Relaxed structures from a DFT study of a vacancy of As in AlAs (F-43m)

They can include metastable forms, forms that only their symmetry keeps from distorting, and reference structures, such as a clean host or a free molecule. Many lattices were held, and may come from another functional. Learned potentials proposed many of the starting structures, and made any amorphous part.

A supercell with the defect (108 Al and 107 As atoms, charge +3), relaxed in r2SCAN:
215
Lattice="0 0 17.0359 0 17.0361 0 -17.0361 0 0" pbc="T T T"
As -15.59 1.377 1.392
As -9.937 1.419 1.411
As -4.292 1.461 1.392
As -12.774 4.261 1.42
As -7.105 4.267 1.414
As -1.461 4.292 1.392
As -15.615 7.104 1.417
As -9.939 7.102 1.414
As -4.267 7.105 1.414
As -12.775 9.938 1.417
As -7.102 9.939 1.414
As -1.419 9.937 1.411
As -15.612 12.773 1.415
As -9.938 12.775 1.417
As -4.261 12.774 1.42
As -12.772 15.612 1.415
As -7.104 15.615 1.417
As -1.377 15.59 1.392
Al -16.691 3.186 2.494
Al -3.186 16.691 2.494
Al -14.135 0.01 2.849
Al -11.337 2.849 2.827
Al -5.742 2.831 2.848
Al -14.157 5.721 2.827
Al -8.529 5.685 2.835
Al -2.831 5.742 2.848
Al -17.025 8.538 2.828
Al -11.35 8.525 2.834
Al -5.685 8.529 2.835
Al -14.191 11.349 2.836
Al -2.849 11.337 2.827
Al -8.525 11.351 2.833
Al -0.01 14.135 2.849
Al -11.349 14.191 2.836
Al -5.721 14.157 2.827
Al -8.538 17.025 2.828
As -4.286 4.286 4.216
As -7.115 7.115 4.245
As -12.763 12.763 4.249
As -15.587 15.587 4.215
As -12.739 1.42 4.259
As -7.136 1.418 4.258
As -15.588 4.286 4.303
As -9.94 4.266 4.258
As -12.764 7.111 4.269
As -1.418 7.136 4.258
As -15.61 9.938 4.259
As -9.938 9.938 4.259
As -4.266 9.94 4.258
As -1.42 12.74 4.259
As -7.111 12.764 4.269
As -9.938 15.61 4.259
As -4.286 15.589 4.303
Al -5.741 0.01 5.67
Al -14.136 2.827 5.669
Al -8.538 2.851 5.689
Al -11.349 5.685 5.683
Al -5.721 5.721 5.688
Al -0.01 5.74 5.67
Al -14.19 8.525 5.683
Al -8.526 8.526 5.686
Al -2.851 8.538 5.689
Al -17.025 11.336 5.69
Al -11.349 11.349 5.686
Al -5.685 11.349 5.683
Al -2.827 14.137 5.669
Al -14.155 14.155 5.693
Al -8.525 14.19 5.682
Al -11.336 17.024 5.69
Al -3.185 3.185 6.025
Al -16.689 16.689 6.023
As -9.937 1.42 7.106
As -4.289 1.379 7.129
As -15.59 1.459 7.127
As -12.773 4.262 7.1
As -7.101 4.262 7.099
As -1.379 4.289 7.129
As -15.613 7.104 7.103
As -9.937 7.101 7.102
As -4.261 7.101 7.099
As -12.775 9.938 7.101
As -7.101 9.938 7.102
As -1.42 9.937 7.106
As -15.614 12.772 7.101
As -9.938 12.775 7.101
As -4.262 12.773 7.1
As -12.772 15.614 7.101
As -7.104 15.612 7.103
As -1.459 15.59 7.127
Al -11.349 2.844 8.523
Al -14.192 5.682 8.521
Al -8.523 5.687 8.526
Al -17.032 8.525 8.524
Al -11.356 8.519 8.524
Al -5.687 8.523 8.526
Al -2.843 11.349 8.523
Al -14.186 11.352 8.528
Al -8.519 11.356 8.524
Al -11.351 14.186 8.529
Al -5.681 14.192 8.521
Al -8.525 17.032 8.524
Al -2.831 0.009 8.58
Al -0.009 2.831 8.58
Al -5.72 2.853 8.561
Al -2.853 5.72 8.561
Al -17.023 14.155 8.561
Al -14.154 17.023 8.56
As -15.611 4.263 9.943
As -9.938 4.263 9.939
As -4.26 4.26 9.945
As -12.777 7.098 9.937
As -7.102 7.102 9.939
As -15.613 9.936 9.938
As -9.936 9.936 9.939
As -4.263 9.938 9.939
As -12.775 12.775 9.944
As -7.098 12.777 9.937
As -15.616 15.616 9.941
As -9.936 15.614 9.939
As -4.263 15.611 9.943
As -12.761 1.429 9.951
As -7.112 1.409 9.951
As -1.418 1.418 9.973
As -1.408 7.112 9.951
As -1.429 12.761 9.951
Al -14.19 2.841 11.365
Al -8.525 2.846 11.364
Al -2.849 2.849 11.376
Al -17.032 5.684 11.366
Al -11.356 5.684 11.359
Al -5.688 5.688 11.362
Al -14.191 8.52 11.359
Al -8.52 8.52 11.361
Al -2.846 8.525 11.365
Al -17.027 11.35 11.366
Al -11.353 11.353 11.36
Al -5.684 11.356 11.359
Al -14.189 14.189 11.362
Al -8.52 14.191 11.359
Al -2.841 14.19 11.365
Al -17.024 17.024 11.378
Al -11.35 17.027 11.367
Al -5.684 17.032 11.366
As -15.61 1.42 12.777
As -9.938 1.42 12.777
As -4.266 1.421 12.776
As -12.776 4.262 12.777
As -7.099 4.263 12.776
As -1.421 4.266 12.776
As -15.613 7.1 12.777
As -9.938 7.099 12.776
As -4.262 7.099 12.776
As -12.776 9.94 12.777
As -7.099 9.938 12.776
As -1.42 9.938 12.777
As -15.61 12.776 12.777
As -9.94 12.776 12.777
As -4.262 12.776 12.777
As -12.776 15.61 12.777
As -7.1 15.613 12.777
As -1.42 15.61 12.777
Al -11.349 2.846 14.189
Al -5.686 2.841 14.189
Al -17.026 2.85 14.177
Al -14.188 5.687 14.192
Al -8.519 5.684 14.194
Al -2.841 5.686 14.189
Al -17.029 8.525 14.189
Al -11.355 8.521 14.193
Al -5.684 8.519 14.194
Al -2.846 11.349 14.189
Al -14.192 11.354 14.197
Al -8.521 11.355 14.193
Al -17.031 14.19 14.189
Al -11.354 14.192 14.197
Al -5.687 14.188 14.192
Al -14.189 17.031 14.189
Al -8.525 17.029 14.189
Al -2.85 17.026 14.177
As -12.761 1.409 15.603
As -7.112 1.428 15.604
As -1.42 1.42 15.582
As -15.615 4.261 15.613
As -9.939 4.263 15.614
As -4.263 4.263 15.607
As -12.775 7.1 15.614
As -7.1 7.1 15.615
As -1.428 7.113 15.604
As -15.614 9.935 15.615
As -9.937 9.937 15.614
As -4.263 9.939 15.614
As -12.777 12.777 15.615
As -7.1 12.775 15.614
As -1.409 12.761 15.603
As -15.612 15.612 15.612
As -9.935 15.614 15.615
As -4.261 15.615 15.613
Al -0.009 0.009 16.974
Al -8.526 2.843 17.029
Al -2.831 2.831 16.976
Al -14.155 2.852 16.996
Al -17.022 5.72 16.995
Al -11.353 5.687 17.028
Al -5.683 5.683 17.029
Al -14.187 8.523 17.027
Al -8.52 8.52 17.03
Al -2.843 8.526 17.03
Al -17.032 11.349 17.03
Al -11.356 11.356 17.03
Al -5.687 11.354 17.028
Al -14.192 14.192 17.032
Al -8.523 14.187 17.027
Al -2.852 14.155 16.996
Al -11.349 17.032 17.03
Al -5.72 17.022 16.995
